Relaxed structures from a DFT study of interstitial B at the coincidence interface of tetragonal MoSi2(110) with two sheets of graphene

They can include metastable forms and reference structures, such as a clean host or a free molecule. Learned potentials proposed many of the starting structures, and made any amorphous part.

A periodic cell (BMo27Si54), relaxed in r2SCAN+rVV10:
82
Lattice="9.5909 0 0 0 9.5909 0 4.7955 4.7955 11.7096" pbc="T T T"
Si 1.622 1.521 0.203
Si 4.795 1.511 0.215
Si 7.967 1.521 0.203
Si 1.622 4.674 0.203
Si 4.795 4.684 0.215
Si 7.967 4.674 0.203
Si 1.853 7.893 0.169
Si 4.795 7.893 0.217
Si 7.736 7.893 0.169
B 9.59 7.893 0.884
Si 3.207 3.098 1.552
Si 6.381 3.098 1.552
Si 9.59 3.098 1.55
Si 9.589 6.039 1.598
Si 3.218 6.27 1.563
Si 6.37 6.27 1.563
Si 3.218 9.517 1.563
Si 6.37 9.517 1.563
Si 9.59 9.747 1.598
Mo 1.61 1.514 2.842
Mo 4.794 1.503 2.842
Mo 7.978 1.514 2.842
Mo 1.61 4.681 2.842
Mo 4.794 4.693 2.842
Mo 7.978 4.681 2.842
Mo 1.581 7.893 2.795
Mo 4.794 7.893 2.833
Mo 8.008 7.893 2.795
Si 3.219 3.098 4.145
Si 6.369 3.098 4.145
Si 9.59 3.097 4.14
Si 3.192 6.3 4.126
Si 6.397 6.3 4.126
Si 9.59 6.288 4.136
Si 3.192 9.486 4.126
Si 6.397 9.486 4.126
Si 9.59 9.498 4.136
Si 7.984 7.894 5.444
Si 11.195 7.894 5.444
Si 4.794 4.704 5.459
Si 7.984 4.694 5.458
Si 11.195 4.694 5.458
Si 4.794 7.894 5.452
Si 4.794 11.083 5.46
Si 7.984 11.094 5.458
Si 11.195 11.094 5.458
Mo 9.59 3.098 6.738
Mo 3.197 6.296 6.738
Mo 6.392 6.296 6.738
Mo 9.59 6.298 6.726
Mo 3.197 9.491 6.738
Mo 6.392 9.491 6.738
Mo 9.59 9.489 6.726
Mo 3.198 3.098 6.751
Mo 6.39 3.098 6.75
Si 4.795 4.703 8.033
Si 7.995 4.703 8.018
Si 11.186 4.703 8.018
Si 4.795 7.893 8.024
Si 7.984 7.893 8.017
Si 11.196 7.893 8.017
Si 4.795 11.083 8.033
Si 7.995 11.083 8.018
Si 11.186 11.083 8.018
Si 9.59 6.318 9.332
Si 9.59 9.468 9.332
Si 6.399 12.689 9.341
Si 9.589 12.689 9.336
Si 12.78 12.689 9.341
Si 6.387 6.291 9.351
Si 12.792 6.291 9.351
Si 6.387 9.496 9.351
Si 12.792 9.496 9.351
Mo 8.006 4.709 10.634
Mo 11.173 4.709 10.634
Mo 4.794 7.893 10.643
Mo 7.995 7.893 10.634
Mo 11.185 7.893 10.634
Mo 8.006 11.077 10.634
Mo 11.173 11.077 10.634
Mo 4.795 4.68 10.681
Mo 4.794 11.107 10.681

A periodic cell (BC52Mo24Si48), relaxed in r2SCAN+rVV10 with the first 38 atoms held:
125
Lattice="9.0194 0 0 4.4882 7.8234 0 0.1431 -0.2157 21.3268" pbc="T T T"
C 0.229 -0.022 15.705
C 7.858 0.377 15.692
C 2.656 0.578 15.69
C 1.267 0.98 15.689
C 5.082 1.182 15.696
C 3.694 1.58 15.695
C 7.508 1.781 15.691
C 6.119 2.185 15.692
C 9.935 2.381 15.688
C 8.547 2.784 15.687
C 3.344 2.985 15.715
C 10.973 3.387 15.701
C 5.771 3.59 15.687
C 4.384 3.991 15.701
C 8.198 4.189 15.678
C 6.811 4.592 15.677
C 10.623 4.79 15.678
C 9.237 5.19 15.684
C 4.03 5.392 15.701
C 11.661 5.792 15.689
C 6.461 5.994 15.694
C 5.07 6.396 15.718
C 8.884 6.595 15.711
C 7.495 6.999 15.694
C 11.312 7.197 15.695
C 9.923 7.601 15.713
Si 2.821 0.325 19.046
Si 11.767 5.507 19.044
Si 7.336 0.313 19.058
Si 5.017 1.593 19.059
Si 9.534 1.587 19.059
Mo 2.789 2.919 19.106
Mo 7.305 2.905 19.115
Si 5.071 4.234 19.056
Si 9.578 4.234 19.067
Si 7.263 5.503 19.064
Mo 5.035 6.819 19.105
Mo 9.533 6.828 19.109
Si 2.656 0.523 2.211
Si 7.162 0.52 2.204
Si 4.898 1.823 2.204
Si 9.404 1.821 2.212
Mo 2.646 3.128 2.222
Mo 7.153 3.127 2.223
Si 4.9 4.436 2.226
Si 9.413 4.437 2.219
Si 7.136 5.73 2.22
Si 11.649 5.731 2.226
Mo 4.883 7.039 2.222
Mo 9.395 7.04 2.223
Mo 3.774 1.172 4.462
Mo 8.284 1.172 4.463
Si 1.532 2.49 4.45
Si 6.028 2.481 4.472
Si 3.757 3.773 4.494
Si 8.262 3.787 4.471
Mo 6.016 5.083 4.482
Mo 10.53 5.085 4.482
Si 3.77 6.394 4.495
Si 8.284 6.38 4.471
Si 5.994 7.678 4.451
Si 10.519 7.686 4.472
Si 2.774 0.42 6.6
Si 9.282 1.925 6.603
Mo 2.612 3.114 6.73
Mo 7.133 3.129 6.717
Mo 9.412 7.038 6.716
Mo 4.911 7.057 6.733
Si 7.169 0.519 6.761
Si 4.888 1.826 6.756
Si 4.891 4.456 6.757
Si 9.414 4.46 6.785
Si 7.128 5.708 6.785
Si 11.653 5.713 6.759
B 1.518 1.17 7.971
Mo 3.679 1.18 8.851
Mo 8.379 1.166 8.866
Mo 6.013 5.022 8.911
Mo 10.523 5.145 8.912
Si 6.068 2.45 9.014
Si 3.767 3.77 9.002
Si 8.236 3.762 9.037
Si 8.299 6.405 9.027
Si 12.771 6.396 9.015
Si 10.469 7.714 9.021
Si 10.61 2.692 9.347
Si 5.93 7.475 9.358
C 5.867 3.497 12.446
C 3.089 4.301 12.444
C 10.718 4.703 12.434
C 5.515 4.902 12.431
C 4.125 5.305 12.441
C 6.553 5.907 12.448
C 10.366 6.108 12.439
C 11.404 7.11 12.449
C 0.323 -0.112 12.47
C 4.138 0.089 12.462
C 2.751 0.492 12.473
C 6.565 0.689 12.451
C 5.177 1.091 12.456
C 8.992 1.292 12.461
C 7.603 1.693 12.452
C 2.401 1.896 12.475
C 10.031 2.296 12.466
C 4.828 2.495 12.456
C 3.44 2.898 12.464
C 7.254 3.097 12.456
C 9.678 3.7 12.452
C 8.291 4.099 12.451
C 7.941 5.505 12.451
C 8.977 6.508 12.454
C 12.793 6.708 12.451
C 6.2 7.312 12.467
Mo 3.918 0.958 21.309
Mo 8.431 0.954 21.31
Si 1.679 2.27 21.267
Si 6.188 2.269 21.267
Si 3.898 3.557 21.267
Si 8.407 3.554 21.272
Mo 6.164 4.867 21.314
Mo 10.674 4.868 21.312
Si 3.92 6.179 21.265
Si 8.43 6.181 21.27
Si 6.14 7.465 21.266
Si 10.649 7.465 21.266

A periodic cell (BC52Mo24Si48), relaxed in r2SCAN+rVV10 with the first 38 atoms held:
125
Lattice="9.0194 0 0 4.4882 7.8234 0 0.1431 -0.2157 21.3268" pbc="T T T"
C 0.229 -0.022 15.705
C 7.858 0.377 15.692
C 2.656 0.578 15.69
C 1.267 0.98 15.689
C 5.082 1.182 15.696
C 3.694 1.58 15.695
C 7.508 1.781 15.691
C 6.119 2.185 15.692
C 9.935 2.381 15.688
C 8.547 2.784 15.687
C 3.344 2.985 15.715
C 10.973 3.387 15.701
C 5.771 3.59 15.687
C 4.384 3.991 15.701
C 8.198 4.189 15.678
C 6.811 4.592 15.677
C 10.623 4.79 15.678
C 9.237 5.19 15.684
C 4.03 5.392 15.701
C 11.661 5.792 15.689
C 6.461 5.994 15.694
C 5.07 6.396 15.718
C 8.884 6.595 15.711
C 7.495 6.999 15.694
C 11.312 7.197 15.695
C 9.923 7.601 15.713
Si 2.821 0.325 19.046
Si 11.767 5.507 19.044
Si 7.336 0.313 19.058
Si 5.017 1.593 19.059
Si 9.534 1.587 19.059
Mo 2.789 2.919 19.106
Mo 7.305 2.905 19.115
Si 5.071 4.234 19.056
Si 9.578 4.234 19.067
Si 7.263 5.503 19.064
Mo 5.035 6.819 19.105
Mo 9.533 6.828 19.109
Si 2.659 0.52 2.205
Si 7.174 0.521 2.213
Si 4.9 1.82 2.212
Si 9.415 1.821 2.205
Mo 2.65 3.126 2.224
Mo 7.163 3.126 2.223
Si 4.909 4.436 2.22
Si 9.417 4.435 2.227
Si 7.146 5.73 2.227
Si 11.653 5.729 2.22
Mo 4.893 7.038 2.224
Mo 9.4 7.038 2.222
Mo 3.784 1.169 4.464
Mo 8.294 1.171 4.465
Si 1.528 2.479 4.473
Si 6.052 2.487 4.452
Si 3.763 3.784 4.471
Si 8.277 3.771 4.497
Mo 6.03 5.082 4.483
Mo 10.536 5.08 4.483
Si 3.784 6.379 4.472
Si 8.29 6.392 4.496
Si 6.019 7.684 4.473
Si 10.515 7.675 4.452
Si 7.297 0.418 6.605
Si 4.787 1.919 6.605
Mo 2.636 3.125 6.716
Mo 7.136 3.109 6.734
Mo 4.914 7.038 6.718
Mo 9.435 7.05 6.732
Si 2.672 0.515 6.76
Si 9.411 1.824 6.764
Si 4.917 4.458 6.782
Si 9.414 4.451 6.759
Si 7.155 5.711 6.759
Si 11.653 5.705 6.785
B 6.046 1.169 7.977
Mo 3.892 1.153 8.859
Mo 8.206 1.188 8.869
Mo 10.546 5.012 8.912
Mo 6.019 5.15 8.91
Si 1.587 2.448 9.027
Si 3.75 3.756 9.018
Si 8.29 3.775 9.014
Si 3.802 6.411 9.037
Si 8.281 6.387 9.005
Si 5.979 7.717 9.021
Si 6.113 2.697 9.355
Si 10.465 7.465 9.355
C 3.847 0.04 12.445
C 2.458 0.443 12.436
C 8.701 1.243 12.43
C 2.109 1.848 12.439
C 9.74 2.247 12.429
C 9.388 3.65 12.428
C 8 4.05 12.439
C 2.798 4.252 12.435
C 10.427 4.653 12.421
C 5.222 4.853 12.435
C 3.835 5.256 12.439
C 7.65 5.455 12.428
C 6.261 5.858 12.421
C 10.075 6.058 12.436
C 8.686 6.459 12.438
C 12.503 6.659 12.439
C 11.113 7.061 12.449
C 5.909 7.263 12.429
C 13.54 7.663 12.436
C 6.274 0.642 12.465
C 4.885 1.044 12.466
C 7.311 1.645 12.457
C 4.534 2.447 12.467
C 3.148 2.849 12.453
C 6.962 3.048 12.463
C 5.574 3.45 12.463
Mo 3.922 0.957 21.309
Mo 8.434 0.953 21.311
Si 1.682 2.27 21.266
Si 6.192 2.268 21.27
Si 3.901 3.556 21.268
Si 8.411 3.555 21.271
Mo 6.168 4.867 21.314
Mo 10.678 4.868 21.313
Si 3.925 6.179 21.267
Si 8.433 6.18 21.27
Si 6.145 7.464 21.264
Si 10.652 7.465 21.268

A periodic cell (BC52Mo24Si48), relaxed in r2SCAN+rVV10 with the first 38 atoms held:
125
Lattice="9.0194 0 0 4.4882 7.8234 0 0.1431 -0.2157 21.3268" pbc="T T T"
C 0.229 -0.022 15.705
C 7.858 0.377 15.692
C 2.656 0.578 15.69
C 1.267 0.98 15.689
C 5.082 1.182 15.696
C 3.694 1.58 15.695
C 7.508 1.781 15.691
C 6.119 2.185 15.692
C 9.935 2.381 15.688
C 8.547 2.784 15.687
C 3.344 2.985 15.715
C 10.973 3.387 15.701
C 5.771 3.59 15.687
C 4.384 3.991 15.701
C 8.198 4.189 15.678
C 6.811 4.592 15.677
C 10.623 4.79 15.678
C 9.237 5.19 15.684
C 4.03 5.392 15.701
C 11.661 5.792 15.689
C 6.461 5.994 15.694
C 5.07 6.396 15.718
C 8.884 6.595 15.711
C 7.495 6.999 15.694
C 11.312 7.197 15.695
C 9.923 7.601 15.713
Si 2.821 0.325 19.046
Si 11.767 5.507 19.044
Si 7.336 0.313 19.058
Si 5.017 1.593 19.059
Si 9.534 1.587 19.059
Mo 2.789 2.919 19.106
Mo 7.305 2.905 19.115
Si 5.071 4.234 19.056
Si 9.578 4.234 19.067
Si 7.263 5.503 19.064
Mo 5.035 6.819 19.105
Mo 9.533 6.828 19.109
Si 2.661 0.523 2.232
Si 7.172 0.523 2.237
Si 4.901 1.82 2.236
Si 9.408 1.819 2.237
Mo 2.648 3.127 2.232
Mo 7.158 3.126 2.233
Si 4.907 4.434 2.238
Si 9.414 4.433 2.237
Si 7.143 5.729 2.238
Si 11.653 5.73 2.232
Mo 4.892 7.038 2.231
Mo 9.401 7.038 2.231
Mo 3.783 1.17 4.486
Mo 8.287 1.177 4.496
Si 1.527 2.476 4.495
Si 6.045 2.481 4.506
Si 3.771 3.776 4.495
Si 8.272 3.771 4.507
Mo 6.029 5.075 4.497
Mo 10.535 5.081 4.486
Si 3.774 6.39 4.489
Si 8.281 6.388 4.495
Si 6.011 7.685 4.489
Si 10.525 7.687 4.495
Mo 2.651 3.125 6.724
Mo 4.894 7.039 6.707
Mo 9.405 7.036 6.724
Si 2.657 0.516 6.753
Si 7.184 0.529 6.799
Si 4.886 1.807 6.754
Si 9.404 1.814 6.801
Mo 7.161 3.126 6.789
Si 4.916 4.438 6.803
Si 9.435 4.443 6.755
Si 7.136 5.722 6.804
Si 11.663 5.733 6.757
Mo 3.75 1.136 8.908
Mo 10.574 5.101 8.914
Mo 8.295 1.189 8.985
Si 5.915 2.402 9.039
Si 1.58 2.499 9.01
Si 3.726 3.748 9.008
Si 8.399 3.842 9.04
Mo 6.021 5.082 8.992
Si 3.812 6.423 8.978
Si 8.326 6.411 9.005
Si 5.972 7.66 8.966
Si 10.492 7.658 9.001
B 7.128 3.165 10.339
C 7.086 3.17 12.056
C 3.981 0.168 12.347
C 2.586 0.563 12.346
C 5.014 1.167 12.34
C 8.829 1.351 12.325
C 7.447 1.735 12.294
C 9.87 2.367 12.331
C 5.671 3.58 12.326
C 9.518 3.779 12.336
C 8.151 4.192 12.299
C 5.342 4.969 12.334
C 7.792 5.58 12.327
C 6.392 5.979 12.299
C 6.042 7.377 12.343
C 0.163 -0.048 12.361
C 6.409 0.756 12.353
C 2.229 1.97 12.363
C 4.657 2.579 12.367
C 3.27 2.975 12.387
C 2.925 4.375 12.383
C 10.556 4.78 12.357
C 3.957 5.376 12.382
C 10.206 6.181 12.369
C 8.822 6.584 12.362
C 12.63 6.777 12.377
C 11.246 7.18 12.382
Mo 3.922 0.958 21.314
Mo 8.434 0.953 21.316
Si 1.68 2.269 21.279
Si 6.191 2.267 21.28
Si 3.901 3.555 21.278
Si 8.41 3.553 21.282
Mo 6.167 4.867 21.317
Mo 10.677 4.867 21.315
Si 3.923 6.179 21.275
Si 8.432 6.181 21.281
Si 6.145 7.465 21.276
Si 10.653 7.466 21.279

A periodic cell (BC52Mo24Si48), relaxed in r2SCAN+rVV10 with the first 38 atoms held:
125
Lattice="9.0194 0 0 4.4882 7.8234 0 0.1431 -0.2157 21.3268" pbc="T T T"
C 0.229 -0.022 15.705
C 7.858 0.377 15.692
C 2.656 0.578 15.69
C 1.267 0.98 15.689
C 5.082 1.182 15.696
C 3.694 1.58 15.695
C 7.508 1.781 15.691
C 6.119 2.185 15.692
C 9.935 2.381 15.688
C 8.547 2.784 15.687
C 3.344 2.985 15.715
C 10.973 3.387 15.701
C 5.771 3.59 15.687
C 4.384 3.991 15.701
C 8.198 4.189 15.678
C 6.811 4.592 15.677
C 10.623 4.79 15.678
C 9.237 5.19 15.684
C 4.03 5.392 15.701
C 11.661 5.792 15.689
C 6.461 5.994 15.694
C 5.07 6.396 15.718
C 8.884 6.595 15.711
C 7.495 6.999 15.694
C 11.312 7.197 15.695
C 9.923 7.601 15.713
Si 2.821 0.325 19.046
Si 11.767 5.507 19.044
Si 7.336 0.313 19.058
Si 5.017 1.593 19.059
Si 9.534 1.587 19.059
Mo 2.789 2.919 19.106
Mo 7.305 2.905 19.115
Si 5.071 4.234 19.056
Si 9.578 4.234 19.067
Si 7.263 5.503 19.064
Mo 5.035 6.819 19.105
Mo 9.533 6.828 19.109
Si 2.657 0.526 2.236
Si 7.169 0.525 2.236
Si 4.895 1.823 2.235
Si 9.406 1.822 2.236
Mo 2.645 3.13 2.233
Mo 7.155 3.13 2.235
Si 4.902 4.439 2.241
Si 9.415 4.439 2.241
Si 7.138 5.733 2.241
Si 11.651 5.733 2.241
Mo 4.888 7.041 2.234
Mo 9.397 7.042 2.234
Mo 3.775 1.176 4.492
Mo 8.288 1.175 4.493
Si 1.529 2.484 4.497
Si 6.034 2.486 4.491
Si 3.762 3.78 4.508
Si 8.275 3.782 4.501
Mo 6.016 5.089 4.499
Mo 10.535 5.084 4.498
Si 3.769 6.394 4.509
Si 8.278 6.392 4.5
Si 6.003 7.69 4.496
Si 10.518 7.687 4.493
Mo 7.152 3.139 6.728
Mo 9.4 7.036 6.728
Si 2.659 0.519 6.765
Si 7.169 0.539 6.763
Si 4.896 1.811 6.76
Si 9.405 1.834 6.77
Mo 2.652 3.132 6.758
Si 4.902 4.444 6.813
Si 9.429 4.446 6.786
Si 7.121 5.73 6.787
Si 11.647 5.732 6.823
Mo 4.879 7.044 6.76
Mo 3.79 1.102 8.912
Mo 8.289 1.252 8.918
Si 1.542 2.453 9.021
Si 6.065 2.465 8.988
Si 8.245 3.832 8.967
Mo 5.997 5.075 8.987
Mo 10.536 5.11 9.002
Si 8.293 6.357 8.963
Si 6.003 7.729 9.016
Si 10.493 7.712 8.997
Si 3.791 3.546 9.05
Si 12.767 6.634 9.067
B 3.722 5.081 10.208
C 3.715 5.063 11.936
C 5.137 4.654 12.222
C 9.962 5.871 12.231
C 12.381 6.499 12.235
C 2.334 0.246 12.308
C 6.157 0.459 12.306
C 4.764 0.862 12.288
C 8.579 1.058 12.309
C 7.193 1.459 12.322
C 1.984 1.655 12.332
C 9.621 2.059 12.334
C 4.416 2.26 12.281
C 3.017 2.661 12.31
C 6.848 2.863 12.344
C 5.466 3.265 12.3
C 9.271 3.456 12.335
C 7.887 3.86 12.334
C 2.659 4.041 12.253
C 10.313 4.452 12.271
C 7.541 5.263 12.304
C 6.152 5.658 12.262
C 8.578 6.27 12.283
C 11.004 6.885 12.266
C 5.793 7.075 12.271
C 13.415 7.476 12.286
C 8.217 7.672 12.289
Mo 3.919 0.959 21.315
Mo 8.431 0.956 21.316
Si 1.679 2.271 21.279
Si 6.188 2.269 21.281
Si 3.899 3.558 21.279
Si 8.409 3.556 21.283
Mo 6.165 4.868 21.318
Mo 10.675 4.87 21.317
Si 3.921 6.181 21.277
Si 8.43 6.183 21.281
Si 6.142 7.467 21.278
Si 10.651 7.467 21.28

A periodic cell (BC52Mo24Si48), relaxed in r2SCAN+rVV10 with the first 38 atoms held:
125
Lattice="9.0194 0 0 4.4882 7.8234 0 0.1431 -0.2157 21.3268" pbc="T T T"
C 0.229 -0.022 15.705
C 7.858 0.377 15.692
C 2.656 0.578 15.69
C 1.267 0.98 15.689
C 5.082 1.182 15.696
C 3.694 1.58 15.695
C 7.508 1.781 15.691
C 6.119 2.185 15.692
C 9.935 2.381 15.688
C 8.547 2.784 15.687
C 3.344 2.985 15.715
C 10.973 3.387 15.701
C 5.771 3.59 15.687
C 4.384 3.991 15.701
C 8.198 4.189 15.678
C 6.811 4.592 15.677
C 10.623 4.79 15.678
C 9.237 5.19 15.684
C 4.03 5.392 15.701
C 11.661 5.792 15.689
C 6.461 5.994 15.694
C 5.07 6.396 15.718
C 8.884 6.595 15.711
C 7.495 6.999 15.694
C 11.312 7.197 15.695
C 9.923 7.601 15.713
Si 2.821 0.325 19.046
Si 11.767 5.507 19.044
Si 7.336 0.313 19.058
Si 5.017 1.593 19.059
Si 9.534 1.587 19.059
Mo 2.789 2.919 19.106
Mo 7.305 2.905 19.115
Si 5.071 4.234 19.056
Si 9.578 4.234 19.067
Si 7.263 5.503 19.064
Mo 5.035 6.819 19.105
Mo 9.533 6.828 19.109
Si 2.67 0.517 2.235
Si 7.18 0.515 2.23
Si 4.906 1.811 2.235
Si 9.419 1.812 2.234
Mo 2.655 3.119 2.231
Mo 7.165 3.119 2.23
Si 4.912 4.425 2.235
Si 9.425 4.426 2.236
Si 7.151 5.723 2.231
Si 11.661 5.722 2.235
Mo 4.9 7.03 2.23
Mo 9.409 7.031 2.228
Mo 3.79 1.164 4.493
Mo 8.303 1.16 4.484
Si 1.547 2.469 4.503
Si 6.048 2.464 4.492
Si 3.775 3.758 4.503
Si 8.292 3.764 4.492
Mo 6.037 5.07 4.484
Mo 10.551 5.063 4.493
Si 3.783 6.377 4.492
Si 8.296 6.378 4.486
Si 6.026 7.676 4.492
Si 10.533 7.674 4.486
Mo 7.174 3.112 6.721
Si 4.94 4.429 6.75
Mo 4.907 7.023 6.721
Mo 9.42 7.019 6.702
Si 2.688 0.512 6.798
Si 7.182 0.503 6.753
Si 4.91 1.796 6.797
Si 9.41 1.793 6.752
Mo 2.664 3.109 6.784
Si 9.44 4.421 6.798
Si 7.168 5.719 6.75
Si 11.661 5.706 6.796
Mo 8.275 1.133 8.911
Mo 6.077 5.098 8.907
Mo 3.814 1.142 8.981
Si 10.453 2.394 9.038
Si 6.105 2.484 9.002
Si 8.25 3.735 9.008
Si 3.917 3.83 9.025
Mo 10.555 5.041 8.981
Si 3.823 6.399 9.001
Si 8.347 6.393 8.96
Si 5.991 7.645 8.998
Si 10.509 7.631 8.968
B 2.742 3.017 10.326
C 2.838 2.974 12.038
C 8.741 -0.041 12.343
C 3.535 0.164 12.268
C 2.135 0.563 12.301
C 5.97 0.765 12.348
C 4.585 1.173 12.301
C 8.391 1.361 12.329
C 1.775 1.95 12.282
C 9.428 2.363 12.317
C 4.255 2.563 12.294
C 5.271 3.562 12.334
C 9.076 3.774 12.31
C 7.699 4.172 12.337
C 11.499 4.407 12.278
C 10.117 4.79 12.304
C 4.913 4.974 12.305
C 3.519 5.386 12.328
C 7.342 5.578 12.315
C 5.947 5.973 12.312
C 9.764 6.189 12.331
C 8.373 6.589 12.312
C 10.805 7.188 12.347
C 5.594 7.381 12.334
C 7.003 1.766 12.351
C 6.658 3.166 12.357
C 12.19 6.784 12.354
Mo 8.438 0.95 21.314
Mo 3.926 0.953 21.313
Si 1.685 2.265 21.278
Si 6.194 2.263 21.279
Si 8.414 3.55 21.281
Si 3.904 3.551 21.277
Mo 6.17 4.863 21.315
Mo 10.681 4.864 21.314
Si 3.928 6.176 21.276
Si 8.436 6.178 21.279
Si 6.149 7.462 21.276
Si 10.657 7.462 21.276

A periodic cell (BC52Mo24Si48), relaxed in r2SCAN+rVV10 with the first 38 atoms held:
125
Lattice="9.0194 0 0 4.4882 7.8234 0 0.1431 -0.2157 21.3268" pbc="T T T"
C 0.229 -0.022 15.705
C 7.858 0.377 15.692
C 2.656 0.578 15.69
C 1.267 0.98 15.689
C 5.082 1.182 15.696
C 3.694 1.58 15.695
C 7.508 1.781 15.691
C 6.119 2.185 15.692
C 9.935 2.381 15.688
C 8.547 2.784 15.687
C 3.344 2.985 15.715
C 10.973 3.387 15.701
C 5.771 3.59 15.687
C 4.384 3.991 15.701
C 8.198 4.189 15.678
C 6.811 4.592 15.677
C 10.623 4.79 15.678
C 9.237 5.19 15.684
C 4.03 5.392 15.701
C 11.661 5.792 15.689
C 6.461 5.994 15.694
C 5.07 6.396 15.718
C 8.884 6.595 15.711
C 7.495 6.999 15.694
C 11.312 7.197 15.695
C 9.923 7.601 15.713
Si 2.821 0.325 19.046
Si 11.767 5.507 19.044
Si 7.336 0.313 19.058
Si 5.017 1.593 19.059
Si 9.534 1.587 19.059
Mo 2.789 2.919 19.106
Mo 7.305 2.905 19.115
Si 5.071 4.234 19.056
Si 9.578 4.234 19.067
Si 7.263 5.503 19.064
Mo 5.035 6.819 19.105
Mo 9.533 6.828 19.109
Si 2.653 0.54 2.232
Si 7.166 0.541 2.234
Si 4.893 1.838 2.228
Si 9.402 1.836 2.234
Mo 2.641 3.146 2.229
Mo 7.152 3.145 2.228
Si 4.9 4.454 2.235
Si 9.409 4.453 2.23
Si 7.136 5.749 2.235
Si 11.649 5.75 2.233
Mo 4.885 7.056 2.229
Mo 9.395 7.057 2.228
Mo 3.771 1.198 4.48
Mo 8.285 1.192 4.492
Si 1.517 2.505 4.49
Si 6.03 2.506 4.484
Si 3.761 3.804 4.489
Si 8.268 3.802 4.485
Mo 6.013 5.115 4.492
Mo 10.526 5.111 4.482
Si 3.769 6.42 4.5
Si 8.271 6.415 4.49
Si 5.996 7.71 4.499
Si 10.515 7.715 4.49
Si 2.668 0.57 6.74
Si 4.897 1.859 6.745
Mo 2.636 3.164 6.717
Mo 7.146 3.162 6.704
Si 11.626 5.756 6.749
Mo 9.39 7.073 6.718
Si 7.168 0.561 6.796
Si 9.388 1.848 6.792
Si 4.904 4.478 6.798
Si 9.398 4.466 6.753
Si 7.124 5.761 6.797
Mo 4.879 7.074 6.78
Mo 3.802 1.242 8.894
Mo 10.488 5.102 8.909
Si 1.641 -0.018 9.004
Mo 8.275 1.196 8.982
Si 6.066 2.547 8.961
Si 10.571 2.548 8.991
Si 3.717 3.792 8.998
Si 8.224 3.787 8.974
Mo 6.012 5.132 8.988
Si 12.663 6.362 9.036
Si 8.314 6.454 9
Si 10.458 7.705 9.001
B 4.894 7.109 10.318
C 4.976 7.208 12.024
C 9.146 0.825 12.245
C 2.915 -0.018 12.335
C 6.722 0.193 12.291
C 5.344 0.592 12.331
C 7.765 1.21 12.278
C 2.559 1.395 12.305
C 10.183 1.805 12.306
C 4.987 1.998 12.318
C 3.592 2.393 12.319
C 7.411 2.609 12.324
C 6.02 3.007 12.312
C 9.834 3.205 12.338
C 8.45 3.607 12.339
C 3.24 3.8 12.329
C 10.873 4.203 12.329
C 5.669 4.405 12.268
C 4.27 4.802 12.301
C 6.721 5.416 12.306
C 10.523 5.606 12.323
C 3.909 6.191 12.272
C 11.561 6.606 12.306
C 6.39 6.804 12.299
C 8.104 5.009 12.35
C 9.136 6.01 12.353
C 8.792 7.41 12.357
Mo 3.917 0.967 21.312
Mo 8.43 0.963 21.314
Si 1.677 2.278 21.277
Si 6.187 2.277 21.278
Si 3.897 3.565 21.276
Si 8.407 3.563 21.279
Mo 6.164 4.876 21.315
Mo 10.674 4.878 21.313
Si 3.921 6.189 21.275
Si 8.429 6.191 21.279
Si 6.141 7.475 21.275
Si 10.65 7.475 21.277
